Relaxed surfaces of MgHf4N5 (I4/m)

Miller indices refer to the conventional cell with roughly a = 7.1 Å, c = 4.5 Å. A slab's termination, or an adsorbate's site, needn't be the most stable one. Unless it was free, the lattice is the bulk crystal's, which may come from another functional.

A (100) slab (12 Hf, 3 Mg and 15 N atoms), relaxed in r2SCAN with the first 10 atoms held:
30
Lattice="4.4804 0 0 0 7.1146 0 0 0 24.9871" pbc="T T F"
N 0 3.557 11.057
Mg 2.24 3.557 11.057
N 2.24 1.438 11.742
Hf 0 1.434 11.799
N 0 6.43 12.496
Hf 2.24 6.373 12.491
N 2.24 4.242 13.176
Hf 0 4.299 13.181
N 0 2.119 13.93
Hf 2.24 2.123 13.873
Mg 0 6.895 7.543
N 2.24 6.966 7.598
N 0 4.911 8.196
Hf 2.24 4.989 8.341
N 2.24 2.913 8.955
Hf 0 2.932 9.065
Hf 2.24 0.797 9.449
N 0 0.731 9.586
N 2.24 5.698 10.35
Hf 0 5.737 10.351
Mg 0 7.073 14.551
N 2.24 7.098 14.612
N 0 5.001 15.348
Hf 2.24 4.872 15.448
Hf 0 2.725 15.956
N 2.24 2.8 16.074
Hf 2.24 0.677 16.581
N 0 0.666 16.701
Hf 0 5.807 17.309
N 2.24 5.822 17.469
